Relaxed structures from a DFT study of the aqueous equilibrium [Ru(HO2)(OH)3(H2O)2] + H2O2 ⇌ [Ru(HO2)2(OH)2(H2O)2] + H2O; ligand, in any protonation state: peroxide

They can include metastable forms and fragments. Learned potentials proposed many of the starting structures.

A dissolved species (8 H, 8 O and 1 Ru atoms, triplet), relaxed in B3LYP-D4 in a continuum of water:
17
pbc="F F F"
Ru -0.014 0.258 -0.054
O -1.471 1.501 -0.287
O -2.745 0.973 0.138
O 1.067 1.664 -0.801
O 2.442 1.277 -1.016
O -0.417 -0.545 -1.779
O 1.658 -1.117 0.035
O 0.445 0.853 1.741
O -1.307 -1.242 0.812
H -3.177 0.755 -0.709
H 2.475 1.146 -1.983
H -0.054 -1.443 -1.849
H 2.427 -0.577 -0.24
H 1.854 -1.439 0.931
H 0.035 0.331 2.45
H -1.046 -1.596 1.679
H -2.171 -0.8 0.931

A dissolved species (8 H, 8 O and 1 Ru atoms, triplet), relaxed in B3LYP-D4 in a continuum of water:
17
pbc="F F F"
Ru -0.223 0.062 -0.164
O -1.595 -0.66 -1.39
O -2.096 0.206 -2.262
O 1.027 -1.226 -0.944
O 1.996 -1.695 0.045
O -1.527 1.267 0.7
O 1.295 0.881 1.155
O 0.128 1.439 -1.692
O -0.609 -1.429 1.297
H 2.219 -2.577 -0.299
H -2.278 1.461 0.116
H 0.919 1.354 1.917
H 1.873 0.193 1.529
H 0.197 2.364 -1.399
H -0.724 1.356 -2.199
H -0.82 -1.057 2.171
H 0.217 -1.937 1.419

A dissolved species (8 H, 8 O and 1 Ru atoms, triplet), relaxed in B3LYP-D4 in a continuum of water:
17
pbc="F F F"
Ru 0.052 -0.142 -0.127
O -2.134 1.494 0.802
O -1.799 0.55 -0.246
O 0.981 -0.339 -2.765
O -0.101 -0.748 -1.919
O 0.103 0.526 1.898
O 1.778 -1 0.195
O 0.827 1.5 -0.802
O -0.889 -1.957 0.592
H -1.926 2.355 0.393
H 1.254 0.517 -2.347
H -0.708 1.079 1.981
H 0.856 1.103 2.114
H 1.913 -1.772 -0.379
H 1.494 1.854 -0.19
H -1.456 -2.391 -0.069
H -0.244 -2.63 0.87

A dissolved species (8 H, 8 O and 1 Ru atoms, triplet), relaxed in B3LYP-D4 in a continuum of water:
17
pbc="F F F"
Ru 0.114 -0.076 -0.242
O -0.359 2.723 0.124
O -0.281 1.72 -0.913
O 2.353 -0.457 1.406
O 1.383 0.534 1.032
O -1.409 -0.762 -1.593
O 0.311 -1.893 0.542
O 1.407 -0.447 -1.605
O -1.477 0.316 1.167
H 0.574 2.864 0.377
H 1.849 -1.299 1.237
H -2.273 -0.327 -1.487
H -1.581 -1.718 -1.538
H 0.293 -2.597 -0.125
H 1.942 0.344 -1.792
H -1.409 -0.185 1.998
H -1.435 1.261 1.411

A dissolved species (8 H, 8 O and 1 Ru atoms, singlet), relaxed in B3LYP-D4 in a continuum of water:
17
pbc="F F F"
Ru 0.07 0.023 0.028
O 1.803 0.39 0.522
O 2.788 0.295 -0.542
O -0.01 -1.828 0.281
O -0.536 -2.266 1.544
O -0.524 1.746 -0.535
O -0.497 0.263 1.967
O 0.571 -0.348 -2.047
O -2.092 -0.403 -0.451
H 3.163 1.196 -0.544
H -0.554 -1.389 2.048
H 0.119 0.269 -2.648
H -2.645 0.385 -0.317
H 0.217 0.671 2.48
H -2.473 -1.087 0.127
H 1.522 -0.141 -2.126
H -0.924 2.223 0.214

A dissolved species (8 H, 8 O and 1 Ru atoms, singlet), relaxed in B3LYP-D4 in a continuum of water:
17
pbc="F F F"
Ru 0.062 0.306 -0.307
O 1.164 1.579 -0.984
O 1.25 1.714 -2.356
O 1.934 -1.406 0.961
O 1.231 -1.207 -0.293
O -1.266 -1.281 0.639
O -1.626 1.254 -0.262
O -0.395 -0.211 -2.303
O 0.642 0.908 1.642
H 1.625 -2.289 1.235
H -1.989 -0.883 1.153
H -0.777 -1.837 1.269
H -1.79 1.661 0.604
H 0.181 0.519 -2.707
H -1.317 -0.001 -2.535
H 1.176 0.162 1.985
H -0.105 1.012 2.257

A dissolved species (6 H, 7 O and 1 Ru atoms, singlet), relaxed in B3LYP-D4 in a continuum of water:
14
pbc="F F F"
Ru -0.167 0.005 -0.15
O 0.758 1.426 0.609
O 1.447 1.133 1.853
O 0.771 -1.034 -1.303
O 0.81 -0.646 -2.648
O 0.282 -1.313 1.441
O -1.999 -0.359 0.048
O -0.605 1.259 -1.789
H 0.902 1.616 2.504
H 0.929 -0.857 2.015
H 0.7 -2.146 1.161
H -2.15 -1.018 0.751
H -0.129 0.672 -2.469
H -1.55 1.264 -2.022

A dissolved species (8 H, 8 O and 1 Ru atoms, singlet), relaxed in B3LYP-D4 in a continuum of water:
17
pbc="F F F"
Ru -0.125 0.293 -0.305
O -1.438 1.472 -0.727
O -1.796 2.431 0.206
O -1.438 -1.146 1.777
O -1.107 -1.202 0.366
O -0.273 -0.512 -2.276
O 1.444 1.273 -0.868
O -0.041 1.215 1.577
O 1.538 -1.197 0.175
H -0.99 -1.94 2.124
H -0.496 -1.459 -2.295
H 0.564 -0.434 -2.766
H 1.76 1.853 -0.155
H -0.451 0.579 2.198
H -0.76 1.899 1.369
H 2.322 -1.012 -0.369
H 1.285 -2.113 -0.03

A dissolved species with 12 outer waters (32 H, 20 O and 1 Ru atoms, triplet), relaxed in B3LYP-D4 in a continuum of water:
53
pbc="F F F"
Ru -1.149 0.138 0.005
O -2.812 1.04 -0.369
O -3.981 0.22 -0.168
O -0.44 1.535 -1.139
O 0.97 1.55 -1.385
O -1.304 -1.076 -1.581
O 0.64 -0.877 0.428
O -0.958 1.159 1.631
O -2.171 -1.414 1.056
H -4.116 -0.127 -1.089
H 1.105 0.766 -1.999
H -1.313 -2.001 -1.287
H 1.548 -0.476 0.4
H 0.616 -1.465 1.242
H -0.046 1.183 2.021
H -2.016 -1.499 2.041
H -3.114 -1.187 0.929
O 3.253 -0.203 0.429
H 3.47 -0.55 -0.472
H 3.309 0.774 0.385
O 0.709 -2.346 2.621
H 1.499 -1.892 2.991
H -0.062 -2.047 3.149
O 2.675 2.5 0.51
H 2.021 2.294 -0.199
H 3.088 3.342 0.268
O 0.987 -0.605 -2.925
H 0.143 -0.887 -2.481
H 0.714 -0.28 -3.817
O -0.061 0.468 -5.229
H 0.485 1.149 -5.65
H -0.729 0.967 -4.691
O -1.737 -1.56 3.679
H -2.303 -2.167 4.179
H -2.032 -0.638 3.91
O -3.587 -0.453 -2.778
H -3.953 -1.157 -3.333
H -2.726 -0.804 -2.411
O -1.849 1.688 -3.564
H -1.352 1.677 -2.714
H -2.553 1.02 -3.429
O 2.97 -0.832 3.07
H 3.78 -0.951 3.588
H 3.253 -0.726 2.131
O -2.492 1.008 3.804
H -2.089 1.589 4.467
H -1.956 1.147 2.973
O 3.507 -1.286 -2.059
H 2.618 -1.078 -2.436
H 4.142 -0.885 -2.672
O 1.466 1.547 2.84
H 1.987 0.74 3.039
H 1.945 1.969 2.094

A dissolved species with 12 outer waters (32 H, 20 O and 1 Ru atoms, singlet), relaxed in B3LYP-D4 in a continuum of water:
53
pbc="F F F"
Ru 0.588 -0.684 -0.703
O 2.33 -0.147 -0.504
O 3.019 0.31 -1.672
O 0.795 -2.515 -1.01
O 0.58 -3.373 0.123
O -0.187 1.123 -0.626
O 0.556 -1.054 1.325
O 0.594 -0.48 -2.831
O -1.519 -1.238 -0.7
H 3.445 1.156 -1.316
H 0.582 -2.7 0.872
H 0.924 0.389 -3.107
H -2.091 -0.528 -1.067
H 1.438 -0.908 1.734
H -1.841 -1.433 0.222
H -0.312 -0.601 -3.261
H -0.448 1.317 0.301
O 3.592 2.064 2.05
H 4.178 2.51 2.68
H 2.727 2.562 2.085
O 3.87 2.587 -0.673
H 3.904 2.416 0.298
H 2.991 3.011 -0.804
O 1.227 3.345 1.919
H 1.195 3.499 0.949
H 0.549 2.646 2.074
O -1.777 -0.842 -3.895
H -2.272 -0.224 -3.32
H -2.026 -1.751 -3.597
O 3.033 -0.587 2.578
H 2.953 -0.685 3.539
H 3.253 0.366 2.438
O -1.89 -4.454 -0.632
H -2.569 -4.08 -0.05
H -1.046 -4.081 -0.293
O -0.541 1.263 2.192
H -0.155 0.369 1.993
H -1.458 1.098 2.495
O -2.517 1.023 -1.944
H -3.21 1.572 -1.551
H -1.665 1.277 -1.5
O 1.235 3.381 -0.897
H 0.782 4.019 -1.467
H 0.702 2.541 -0.935
O -3.15 0.527 2.957
H -3.897 0.914 2.474
H -3.403 0.569 3.893
O -2.003 -1.81 1.869
H -2.457 -1.051 2.294
H -1.043 -1.595 1.93
O -2.278 -3.45 -3.192
H -3.136 -3.804 -3.469
H -2.152 -3.778 -2.268
